Relaxed structures from a DFT study of Hf(OEt)4 adsorbed on 4H-SiC(0001), with one OH on each top Si atom

They can include metastable forms and reference structures, such as a clean host or a free molecule. Learned potentials proposed many of the starting structures, and made any amorphous part.

A slab (C96H64HfO26Si88), relaxed in r2SCAN+rVV10 with the first 66 atoms held:
275
Lattice="14.0911 0 0 -4.026 12.7843 0 0 0 35" pbc="T T F"
H 0 0 5
H 3.02 0.581 5
H 6.039 1.162 5
H 9.059 1.743 5
H 12.078 2.324 5
H 1.007 2.905 5
H 4.026 3.486 5
H 7.046 4.067 5
H 10.065 4.649 5
H -1.006 5.23 5
H 2.013 5.811 5
H 5.033 6.392 5
H 8.052 6.973 5
H 11.072 7.554 5
H 0 8.135 5
H 3.02 8.716 5
H 6.039 9.297 5
H 9.059 9.879 5
H -2.013 10.46 5
H 1.007 11.041 5
H 4.026 11.622 5
H 7.046 12.203 5
C 0 0 6.098
C 3.019 0.581 6.098
C 6.039 1.162 6.098
C 9.059 1.743 6.098
C 12.078 2.324 6.098
C 1.006 2.906 6.098
C 4.026 3.487 6.098
C 7.045 4.068 6.098
C 10.065 4.649 6.098
C -1.006 5.23 6.098
C 2.013 5.811 6.098
C 5.032 6.392 6.098
C 8.052 6.973 6.098
C 11.072 7.554 6.098
C 0 8.136 6.098
C 3.019 8.717 6.098
C 6.039 9.298 6.098
C 9.059 9.879 6.098
C -2.013 10.46 6.098
C 1.006 11.041 6.098
C 4.026 11.622 6.098
C 7.045 12.203 6.098
Si 9.394 0 6.729
Si 12.414 0.581 6.729
Si 1.342 1.162 6.729
Si 4.362 1.743 6.729
Si 7.381 2.324 6.729
Si 10.4 2.906 6.729
Si -0.671 3.487 6.729
Si 2.349 4.068 6.729
Si 5.368 4.649 6.729
Si 8.387 5.23 6.729
Si 11.407 5.811 6.729
Si 0.336 6.392 6.729
Si 3.355 6.973 6.729
Si 6.375 7.554 6.729
Si 9.394 8.136 6.729
Si -1.677 8.717 6.729
Si 1.342 9.298 6.729
Si 4.362 9.879 6.729
Si 7.381 10.46 6.729
Si 10.4 11.041 6.729
Si -0.671 11.622 6.729
Si 2.349 12.203 6.729
C 9.394 -0.001 8.617
C 12.413 0.581 8.617
C 1.343 1.161 8.615
C 4.361 1.744 8.617
C 7.381 2.323 8.616
C 10.399 2.907 8.615
C -0.671 3.486 8.615
C 2.348 4.069 8.617
C 5.368 4.648 8.616
C 8.386 5.231 8.617
C 11.406 5.811 8.616
C 0.335 6.393 8.617
C 3.355 6.973 8.615
C 6.374 7.555 8.617
C 9.396 8.135 8.616
C -1.676 8.717 8.618
C 1.343 9.297 8.617
C 4.362 9.879 8.618
C 7.382 10.459 8.618
C 10.4 11.04 8.618
C -0.67 11.621 8.618
C 2.348 12.204 8.618
Si -0.001 0 9.245
Si 3.02 0.579 9.245
Si 6.037 1.164 9.245
Si 9.06 1.743 9.245
Si 12.076 2.325 9.244
Si 1.007 2.903 9.243
Si 4.025 3.488 9.245
Si 7.046 4.066 9.244
Si 10.063 4.65 9.245
Si -1.008 5.229 9.243
Si 2.012 5.813 9.245
Si 5.032 6.392 9.242
Si 8.053 6.976 9.246
Si 11.073 7.554 9.247
Si 0 8.136 9.248
Si 3.019 8.715 9.245
Si 6.04 9.298 9.246
Si 9.06 9.876 9.249
Si -2.014 10.46 9.248
Si 1.007 11.04 9.246
Si 4.025 11.623 9.246
Si 7.046 12.202 9.246
C -0.001 0.002 11.126
C 3.023 0.577 11.129
C 6.035 1.167 11.129
C 9.062 1.742 11.128
C 12.074 2.326 11.126
C 1.009 2.9 11.123
C 4.024 3.489 11.129
C 7.048 4.064 11.127
C 10.062 4.651 11.127
C -1.006 5.227 11.123
C 2.011 5.813 11.129
C 5.033 6.39 11.124
C 8.053 6.978 11.128
C 11.077 7.552 11.128
C 0.002 8.137 11.133
C 3.021 8.713 11.13
C 6.04 9.299 11.132
C 9.062 9.874 11.133
C -2.014 10.461 11.132
C 1.01 11.038 11.131
C 4.024 11.624 11.132
C 7.047 12.199 11.129
Si 7.713 0.589 11.759
Si 10.739 1.157 11.765
Si -0.341 1.746 11.76
Si 2.686 2.319 11.762
Si 5.699 2.911 11.765
Si 8.727 3.484 11.765
Si 11.738 4.071 11.762
Si 0.671 4.641 11.756
Si 3.685 5.232 11.761
Si 6.716 5.81 11.751
Si 9.731 6.396 11.766
Si -1.337 6.967 11.766
Si 1.676 7.554 11.774
Si 4.7 8.133 11.754
Si 7.717 8.718 11.777
Si 10.741 9.291 11.772
Si -0.338 9.88 11.769
Si 2.687 10.454 11.763
Si 5.702 11.043 11.766
Si 8.727 11.618 11.763
Si -2.353 12.206 11.765
Si 0.674 12.78 11.764
C 7.701 0.596 13.646
C -0.353 1.75 13.647
C 0.673 4.629 13.633
C 6.718 5.807 13.631
C 9.727 6.398 13.649
C 4.701 8.127 13.648
C 8.728 11.611 13.647
C 10.738 1.146 13.658
C 2.69 2.312 13.653
C 5.689 2.918 13.665
C 8.725 3.476 13.662
C 11.728 4.073 13.65
C 3.681 5.241 13.66
C -1.329 6.957 13.653
C 1.675 7.557 13.675
C 7.708 8.723 13.676
C 10.745 9.282 13.663
C -0.344 9.884 13.662
C 2.69 10.445 13.659
C 5.691 11.042 13.664
C -2.362 12.211 13.657
C 0.678 12.772 13.657
Si 5.049 6.386 14.205
Si 4.007 11.637 14.247
Si 14.067 0.007 14.263
Si 3.019 0.562 14.264
Si 6.019 1.171 14.262
Si 9.059 1.725 14.263
Si 12.056 2.332 14.264
Si 1.002 2.884 14.255
Si 4.002 3.497 14.27
Si 7.046 4.066 14.25
Si 10.051 4.659 14.27
Si -1.001 5.204 14.259
Si 1.984 5.8 14.282
Si 8.058 6.974 14.294
Si 11.081 7.531 14.277
Si -0.016 8.136 14.275
Si 3.03 8.703 14.267
Si 6.026 9.295 14.267
Si 9.07 9.868 14.284
Si -2.031 10.466 14.272
Si 1.007 11.022 14.264
Si 7.053 12.18 14.268
O 13.943 0.012 15.91
O 2.994 0.446 15.914
O 5.886 1.153 15.915
O 9.011 1.603 15.913
O 11.926 2.329 15.911
O 0.959 2.732 15.902
O 3.884 3.475 15.926
O 6.977 4.055 15.915
O 9.945 4.634 15.918
O -1.002 5.077 15.905
O 1.816 5.67 15.891
O 5.113 6.403 15.89
O 8.145 6.856 15.897
O 11.091 7.412 15.919
O -0.155 8.12 15.92
O 3.125 8.622 15.928
O 5.918 9.247 15.936
O 9.055 9.856 15.922
O -2.14 10.467 15.92
O 0.987 10.899 15.916
O 3.86 11.649 15.888
O 7.021 12.044 15.916
H 5.822 5.828 16.238
H 3.831 0.712 16.324
H 0.195 0.83 16.304
H 6.245 1.944 16.344
H 9.841 1.879 16.334
H 1.79 2.994 16.323
H 12.273 3.14 16.314
H 7.825 4.322 16.309
H -0.128 5.287 16.278
H 10.176 5.489 16.317
H -2.131 7.606 16.304
H 9.924 10.017 16.319
H -1.792 11.279 16.322
H 1.746 11.323 16.346
H 7.875 12.257 16.324
H 4.259 12.43 16.302
H 3.948 4.33 16.374
H 0.196 8.91 16.355
H 6.401 9.982 16.351
H 3.189 9.456 16.458
H 2.421 6.086 16.602
H 7.487 7.169 16.593
Hf 4.66 7.854 17.748
O 3.24 6.398 17.809
O 6.601 7.293 17.856
O 3.925 9.691 18.023
H 5.065 11.39 18.199
H 2.673 12.094 18.24
H 8.514 9.109 18.255
H 1.613 5.392 18.522
H 8.361 6.65 18.666
C 4.33 10.808 18.774
H 3.623 3.964 18.901
C 2.542 5.83 18.908
C 7.531 7.318 18.928
C 3.145 11.684 19.136
C 8.048 8.722 19.163
H 7.224 9.383 19.447
C 3.372 4.768 19.598
H 2.255 6.615 19.615
O 4.772 7.738 19.69
H 4.837 10.476 19.69
H 2.398 11.106 19.683
H 7.044 6.931 19.828
H 3.463 12.521 19.761
H 4.3 5.202 19.975
H 8.785 8.736 19.97
H 2.822 4.331 20.435
H 3.396 8.925 20.656
C 4.125 8.129 20.867
H 3.559 7.278 21.271
H 5.692 9.455 21.552
C 5.127 8.593 21.909
H 5.836 7.794 22.134
H 4.617 8.874 22.834

A slab (C96H64HfO26Si88), relaxed in r2SCAN+rVV10 with the first 66 atoms held:
275
Lattice="14.0911 0 0 -4.026 12.7843 0 0 0 35" pbc="T T F"
H 0 0 5
H 3.02 0.581 5
H 6.039 1.162 5
H 9.059 1.743 5
H 12.078 2.324 5
H 1.007 2.905 5
H 4.026 3.486 5
H 7.046 4.067 5
H 10.065 4.649 5
H -1.006 5.23 5
H 2.013 5.811 5
H 5.033 6.392 5
H 8.052 6.973 5
H 11.072 7.554 5
H 0 8.135 5
H 3.02 8.716 5
H 6.039 9.297 5
H 9.059 9.879 5
H -2.013 10.46 5
H 1.007 11.041 5
H 4.026 11.622 5
H 7.046 12.203 5
C 0 0 6.098
C 3.019 0.581 6.098
C 6.039 1.162 6.098
C 9.059 1.743 6.098
C 12.078 2.324 6.098
C 1.006 2.906 6.098
C 4.026 3.487 6.098
C 7.045 4.068 6.098
C 10.065 4.649 6.098
C -1.006 5.23 6.098
C 2.013 5.811 6.098
C 5.032 6.392 6.098
C 8.052 6.973 6.098
C 11.072 7.554 6.098
C 0 8.136 6.098
C 3.019 8.717 6.098
C 6.039 9.298 6.098
C 9.059 9.879 6.098
C -2.013 10.46 6.098
C 1.006 11.041 6.098
C 4.026 11.622 6.098
C 7.045 12.203 6.098
Si 9.394 0 6.729
Si 12.414 0.581 6.729
Si 1.342 1.162 6.729
Si 4.362 1.743 6.729
Si 7.381 2.324 6.729
Si 10.4 2.906 6.729
Si -0.671 3.487 6.729
Si 2.349 4.068 6.729
Si 5.368 4.649 6.729
Si 8.387 5.23 6.729
Si 11.407 5.811 6.729
Si 0.336 6.392 6.729
Si 3.355 6.973 6.729
Si 6.375 7.554 6.729
Si 9.394 8.136 6.729
Si -1.677 8.717 6.729
Si 1.342 9.298 6.729
Si 4.362 9.879 6.729
Si 7.381 10.46 6.729
Si 10.4 11.041 6.729
Si -0.671 11.622 6.729
Si 2.349 12.203 6.729
C 9.393 -0.001 8.618
C 12.413 0.583 8.617
C 1.344 1.162 8.616
C 4.361 1.743 8.617
C 7.381 2.321 8.616
C 10.398 2.907 8.618
C -0.671 3.487 8.617
C 2.348 4.069 8.617
C 5.368 4.649 8.616
C 8.387 5.229 8.615
C 11.407 5.81 8.619
C 0.334 6.393 8.618
C 3.354 6.973 8.616
C 6.375 7.556 8.615
C 9.396 8.136 8.614
C -1.678 8.717 8.619
C 1.343 9.296 8.62
C 4.36 9.88 8.617
C 7.382 10.46 8.616
C 10.402 11.043 8.615
C -0.669 11.621 8.618
C 2.347 12.203 8.618
Si 0 0.002 9.243
Si 3.021 0.579 9.245
Si 6.038 1.162 9.247
Si 9.058 1.742 9.247
Si 12.075 2.326 9.245
Si 1.007 2.905 9.244
Si 4.025 3.487 9.243
Si 7.046 4.064 9.242
Si 10.063 4.651 9.248
Si -1.006 5.229 9.248
Si 2.011 5.812 9.246
Si 5.032 6.394 9.241
Si 8.054 6.974 9.24
Si 11.072 7.553 9.248
Si -0.001 8.136 9.249
Si 3.021 8.715 9.249
Si 6.037 9.298 9.244
Si 9.062 9.879 9.241
Si -2.013 10.461 9.247
Si 4.023 11.622 9.248
Si 7.046 12.203 9.243
Si 1.009 11.038 9.25
C -0.001 0.004 11.125
C 3.024 0.576 11.129
C 6.036 1.164 11.133
C 9.059 1.74 11.132
C 12.073 2.329 11.129
C 1.008 2.903 11.127
C 4.024 3.488 11.125
C 7.047 4.06 11.122
C 10.06 4.653 11.134
C -1.004 5.227 11.133
C 2.01 5.813 11.129
C 5.034 6.392 11.121
C 8.053 6.976 11.117
C 11.073 7.55 11.133
C -0.002 8.137 11.134
C 3.024 8.712 11.136
C 6.037 9.3 11.127
C 9.068 9.879 11.118
C -2.012 10.463 11.131
C 1.013 11.035 11.136
C 4.021 11.623 11.133
C 7.047 12.202 11.125
Si 6.715 5.806 11.743
Si 7.723 8.721 11.747
Si 7.711 0.584 11.769
Si 10.738 1.159 11.764
Si -0.342 1.748 11.76
Si 2.687 2.318 11.759
Si 5.697 2.909 11.764
Si 8.724 3.482 11.766
Si 11.736 4.073 11.768
Si 0.675 4.644 11.766
Si 3.69 5.233 11.754
Si 9.721 6.398 11.774
Si -1.34 6.969 11.77
Si 1.675 7.558 11.771
Si 4.701 8.131 11.77
Si 10.742 9.294 11.765
Si -0.337 9.882 11.771
Si 2.69 10.448 11.781
Si 5.699 11.046 11.757
Si 8.727 11.619 11.756
Si -2.352 12.207 11.764
Si 0.676 12.776 11.768
C -0.354 1.753 13.649
C 2.691 2.309 13.647
C 3.687 5.242 13.643
C 6.719 5.795 13.611
C 7.724 8.732 13.618
C 5.69 11.052 13.649
C 8.729 11.613 13.641
C 7.7 0.587 13.664
C 10.738 1.151 13.658
C 5.685 2.914 13.664
C 8.724 3.473 13.663
C 11.724 4.078 13.661
C 0.68 4.631 13.664
C 9.706 6.405 13.672
C -1.34 6.957 13.665
C 1.669 7.56 13.659
C 4.715 8.125 13.679
C 10.748 9.285 13.656
C -0.345 9.884 13.665
C 2.697 10.433 13.679
C -2.362 12.213 13.658
C 0.679 12.765 13.662
Si 7.044 4.064 14.246
Si 5.064 6.375 14.235
Si 6.059 9.311 14.212
Si 14.065 0.007 14.259
Si 3.025 0.56 14.262
Si 6.017 1.169 14.27
Si 9.057 1.724 14.271
Si 12.055 2.332 14.265
Si 1.01 2.876 14.258
Si 4.002 3.501 14.26
Si 10.037 4.661 14.273
Si -1.004 5.208 14.268
Si 2.005 5.819 14.251
Si 8.011 6.994 14.292
Si 11.066 7.536 14.271
Si -0.016 8.135 14.269
Si 3.031 8.684 14.334
Si 9.068 9.866 14.264
Si -2.029 10.466 14.268
Si 1.017 11.014 14.278
Si 4.007 11.624 14.274
Si 7.052 12.185 14.252
O 13.929 -0.001 15.908
O 3.004 0.466 15.916
O 5.871 1.176 15.919
O 9.015 1.606 15.919
O 11.937 2.319 15.915
O 0.985 2.733 15.911
O 3.9 3.555 15.918
O 6.959 4.02 15.905
O 9.903 4.631 15.923
O -1.033 5.073 15.919
O 1.98 5.779 15.914
O 5.147 6.357 15.905
O 7.826 7.059 15.878
O 11.052 7.426 15.93
O -0.149 8.099 15.919
O 2.946 8.513 15.946
O 6.11 9.343 15.881
O 9.065 9.83 15.906
O -2.151 10.462 15.919
O 0.987 10.903 15.928
O 3.91 11.614 15.922
O 7 12.048 15.903
H 3.472 4.365 16.24
H 6.321 10.229 16.24
H 3.872 0.655 16.309
H 0.155 0.822 16.312
H 9.839 1.892 16.343
H 6.226 1.975 16.337
H 1.866 2.739 16.311
H 12.298 3.122 16.323
H 7.763 4.347 16.341
H -0.198 5.318 16.344
H 5.534 5.532 16.258
H 2.28 6.633 16.281
H -2.187 7.679 16.32
H 0.284 8.854 16.348
H 9.906 10.116 16.293
H 1.847 11.095 16.335
H -1.772 11.255 16.329
H 7.845 12.259 16.329
H 4.276 12.415 16.331
H 10.314 5.39 16.362
H 3.708 8.48 16.666
H 9.343 7.462 17.213
Hf 6.622 7.722 17.444
O 4.643 8.257 17.775
O 8.944 7.381 18.096
H 5.802 10.826 18.253
H 2.183 7.182 18.359
H 8.196 11.656 18.449
O 6.414 6.08 18.457
O 7.11 9.257 18.567
H 3.505 6.047 18.718
H 6.618 4.077 18.786
H 9.558 9.216 18.831
H 10.779 7.916 18.857
C 3.016 6.97 19.035
C 4.016 8.113 19.032
C 9.723 8.153 19.024
C 6.505 10.441 19.009
C 6.923 5.034 19.233
H 8.022 5.067 19.218
H 3.512 9.054 19.293
C 7.559 11.487 19.321
H 7.099 12.436 19.606
H 4.775 7.932 19.806
H 5.905 10.24 19.908
H 2.601 6.82 20.035
H 8.199 11.152 20.14
C 9.303 7.796 20.427
H 9.456 6.733 20.622
H 8.249 8.035 20.568
H 5.327 5.079 20.68
C 6.418 5.116 20.661
H 6.737 6.052 21.124
H 9.887 8.368 21.151
H 6.804 4.286 21.257

A slab (C96H64HfO26Si88), relaxed in r2SCAN+rVV10 with the first 66 atoms held:
275
Lattice="14.0911 0 0 -4.026 12.7843 0 0 0 35" pbc="T T F"
H 0 0 5
H 3.02 0.581 5
H 6.039 1.162 5
H 9.059 1.743 5
H 12.078 2.324 5
H 1.007 2.905 5
H 4.026 3.486 5
H 7.046 4.067 5
H 10.065 4.649 5
H -1.006 5.23 5
H 2.013 5.811 5
H 5.033 6.392 5
H 8.052 6.973 5
H 11.072 7.554 5
H 0 8.135 5
H 3.02 8.716 5
H 6.039 9.297 5
H 9.059 9.879 5
H -2.013 10.46 5
H 1.007 11.041 5
H 4.026 11.622 5
H 7.046 12.203 5
C 0 0 6.098
C 3.019 0.581 6.098
C 6.039 1.162 6.098
C 9.059 1.743 6.098
C 12.078 2.324 6.098
C 1.006 2.906 6.098
C 4.026 3.487 6.098
C 7.045 4.068 6.098
C 10.065 4.649 6.098
C -1.006 5.23 6.098
C 2.013 5.811 6.098
C 5.032 6.392 6.098
C 8.052 6.973 6.098
C 11.072 7.554 6.098
C 0 8.136 6.098
C 3.019 8.717 6.098
C 6.039 9.298 6.098
C 9.059 9.879 6.098
C -2.013 10.46 6.098
C 1.006 11.041 6.098
C 4.026 11.622 6.098
C 7.045 12.203 6.098
Si 9.394 0 6.729
Si 12.414 0.581 6.729
Si 1.342 1.162 6.729
Si 4.362 1.743 6.729
Si 7.381 2.324 6.729
Si 10.4 2.906 6.729
Si -0.671 3.487 6.729
Si 2.349 4.068 6.729
Si 5.368 4.649 6.729
Si 8.387 5.23 6.729
Si 11.407 5.811 6.729
Si 0.336 6.392 6.729
Si 3.355 6.973 6.729
Si 6.375 7.554 6.729
Si 9.394 8.136 6.729
Si -1.677 8.717 6.729
Si 1.342 9.298 6.729
Si 4.362 9.879 6.729
Si 7.381 10.46 6.729
Si 10.4 11.041 6.729
Si -0.671 11.622 6.729
Si 2.349 12.203 6.729
C 9.394 -0.001 8.617
C 12.415 0.582 8.616
C 1.344 1.162 8.616
C 4.361 1.744 8.616
C 7.381 2.324 8.618
C 10.4 2.906 8.617
C -0.671 3.486 8.614
C 2.348 4.07 8.618
C 5.369 4.648 8.616
C 8.386 5.23 8.617
C 11.407 5.81 8.615
C 0.336 6.393 8.618
C 3.356 6.973 8.619
C 6.373 7.555 8.616
C 9.393 8.135 8.615
C -1.677 8.717 8.618
C 1.343 9.297 8.617
C 4.36 9.879 8.617
C 7.382 10.46 8.615
C 10.402 11.042 8.617
C -0.669 11.62 8.617
C 2.347 12.203 8.618
Si 0.001 0.001 9.245
Si 3.021 0.578 9.245
Si 6.038 1.163 9.247
Si 9.059 1.742 9.247
Si 12.078 2.325 9.244
Si 1.006 2.905 9.243
Si 4.026 3.487 9.245
Si 7.046 4.067 9.248
Si 10.063 4.649 9.245
Si -1.007 5.228 9.242
Si 2.012 5.813 9.249
Si 5.034 6.389 9.246
Si 8.05 6.973 9.245
Si 11.07 7.554 9.242
Si 0.001 8.137 9.249
Si 3.018 8.715 9.248
Si 6.039 9.299 9.242
Si 9.06 9.879 9.242
Si -2.011 10.46 9.249
Si 4.023 11.623 9.245
Si 7.047 12.204 9.242
Si 1.007 11.038 9.251
C 0.001 0.003 11.129
C 3.023 0.574 11.125
C 6.037 1.164 11.129
C 9.062 1.741 11.13
C 12.078 2.326 11.127
C 1.008 2.904 11.124
C 4.026 3.487 11.126
C 7.047 4.066 11.134
C 10.062 4.65 11.128
C -1.006 5.226 11.122
C 2.013 5.814 11.138
C 5.035 6.387 11.13
C 8.047 6.973 11.129
C 11.07 7.553 11.12
C 0.002 8.137 11.136
C 3.021 8.713 11.134
C 6.039 9.302 11.122
C 9.062 9.877 11.123
C -2.01 10.46 11.133
C 1.01 11.034 11.138
C 4.021 11.624 11.128
C 7.05 12.203 11.124
Si 7.713 0.585 11.765
Si 10.741 1.159 11.764
Si -0.337 1.748 11.764
Si 2.688 2.317 11.754
Si 5.7 2.907 11.768
Si 8.726 3.482 11.768
Si 11.738 4.069 11.76
Si 0.67 4.644 11.759
Si 3.691 5.227 11.766
Si 6.711 5.806 11.773
Si 9.725 6.395 11.762
Si -1.344 6.97 11.752
Si 1.675 7.559 11.779
Si 4.703 8.132 11.754
Si 7.716 8.721 11.756
Si 10.74 9.294 11.759
Si -0.336 9.877 11.784
Si 2.688 10.455 11.772
Si 5.701 11.05 11.753
Si 8.728 11.618 11.759
Si -2.35 12.204 11.766
Si 0.675 12.778 11.767
C 2.689 2.307 13.631
C 11.728 4.072 13.65
C -1.35 6.962 13.624
C 4.71 8.126 13.637
C 7.709 8.726 13.643
C 10.74 9.286 13.647
C 5.693 11.058 13.637
C 8.731 11.61 13.65
C 7.704 0.589 13.656
C 10.746 1.151 13.657
C -0.344 1.755 13.661
C 5.692 2.91 13.657
C 8.727 3.473 13.66
C 0.667 4.64 13.655
C 3.684 5.229 13.663
C 6.707 5.799 13.676
C 9.711 6.399 13.653
C 1.674 7.559 13.693
C -0.343 9.872 13.686
C 2.693 10.442 13.671
C -2.36 12.206 13.661
C 0.678 12.766 13.656
Si -1.023 5.227 14.248
Si 2.003 5.808 14.24
Si 6.03 9.315 14.23
Si 14.073 0.005 14.263
Si 3.024 0.562 14.256
Si 6.02 1.166 14.269
Si 9.062 1.723 14.267
Si 12.061 2.334 14.265
Si 1.023 2.891 14.251
Si 4.011 3.476 14.287
Si 7.043 4.044 14.278
Si 10.043 4.655 14.265
Si 5.027 6.384 14.265
Si 8.031 6.983 14.271
Si 11.068 7.537 14.251
Si -0.032 8.115 14.307
Si 3.041 8.698 14.268
Si 9.063 9.86 14.258
Si -2.031 10.457 14.272
Si 1.01 11.019 14.291
Si 4.013 11.632 14.264
Si 7.051 12.184 14.257
O 2.982 0.475 15.909
O 5.91 1.155 15.918
O 9.039 1.592 15.915
O 11.95 2.336 15.917
O 1.082 2.871 15.916
O 3.88 3.35 15.899
O 7.006 3.916 15.921
O 9.921 4.645 15.914
O -1.082 5.146 15.899
O 1.974 5.822 15.922
O 4.909 6.36 15.924
O 7.914 6.985 15.915
O 11.036 7.442 15.902
O -0.227 7.939 15.908
O 3.148 8.589 15.937
O 5.91 9.334 15.874
O 9.03 9.747 15.907
O -2.189 10.417 15.916
O 0.989 10.953 15.931
O 3.911 11.622 15.915
O 7.021 12.052 15.907
O 9.898 12.774 15.912
H 1.992 2.693 16.22
H 4.004 8.96 16.244
H 3.829 0.728 16.311
H 0.174 0.783 16.347
H 9.879 1.845 16.328
H 6.226 1.981 16.317
H 12.252 3.157 16.331
H 1.71 4.963 16.298
H 10.296 5.439 16.324
H -0.722 5.941 16.323
H -2.246 7.806 16.299
H 8.315 7.768 16.324
H 9.874 9.996 16.316
H 6.283 10.137 16.273
H 1.821 11.22 16.347
H 7.872 12.276 16.315
H 4.269 12.429 16.317
H 7.822 4.212 16.352
H 5.64 6.787 16.405
H -1.702 11.118 16.374
H 3.852 4.085 16.609
H 0.513 7.924 16.653
O 3.496 4.861 17.842
Hf 3.141 6.868 17.755
O 1.295 7.733 17.811
O 4.775 7.903 18.075
H 7.286 8.833 18.212
H 5.048 9.918 18.346
H 4.217 3.088 18.547
H -1.192 6.961 18.519
H 0.008 9.165 18.488
H 1.729 3.08 18.805
C 3.689 3.971 18.929
C 0.503 8.261 18.864
C 5.238 8.968 18.866
C 6.721 8.823 19.145
C -0.522 7.249 19.334
C 2.369 3.56 19.55
H 4.339 4.434 19.678
H -0.019 6.353 19.703
O 2.868 6.812 19.687
H 6.921 7.879 19.657
H 1.155 8.545 19.694
H 4.677 9.008 19.809
H 7.077 9.642 19.774
H 1.848 4.436 19.939
H -1.133 7.661 20.14
H 2.529 2.854 20.368
H 4.646 6.885 20.726
C 3.571 6.721 20.893
H 3.465 5.705 21.302
H 3.149 8.74 21.543
C 3.038 7.717 21.908
H 1.978 7.536 22.092
H 3.574 7.627 22.855

The free adsorbate (C8H20HfO4), relaxed in r2SCAN+rVV10:
33
C8H20HfO4
Hf 0.203 0.169 -0.468
C -0.357 0.642 3.319
C 0.861 -0.044 2.733
O 0.797 -0.095 1.336
H -0.293 0.679 4.408
H -0.438 1.663 2.941
H -1.266 0.104 3.044
H 1.774 0.488 3.028
H 0.943 -1.067 3.122
C -0.157 -3.696 -0.219
C -0.276 -2.909 -1.51
O -0.125 -1.537 -1.286
H -0.927 -3.385 0.489
H 0.818 -3.526 0.241
H -0.27 -4.766 -0.406
H -1.255 -3.087 -1.972
H 0.485 -3.241 -2.227
C -3.584 0.363 -1.124
C -2.768 1.538 -0.619
O -1.426 1.187 -0.438
H -3.189 0.008 -2.078
H -3.546 -0.462 -0.411
H -4.628 0.65 -1.267
H -3.173 1.896 0.336
H -2.827 2.372 -1.328
C 3.54 2.177 -0.609
C 2.672 1.873 -1.815
O 1.548 1.123 -1.459
H 2.977 2.749 0.13
H 3.877 1.251 -0.14
H 4.417 2.758 -0.901
H 2.343 2.807 -2.288
H 3.25 1.318 -2.565
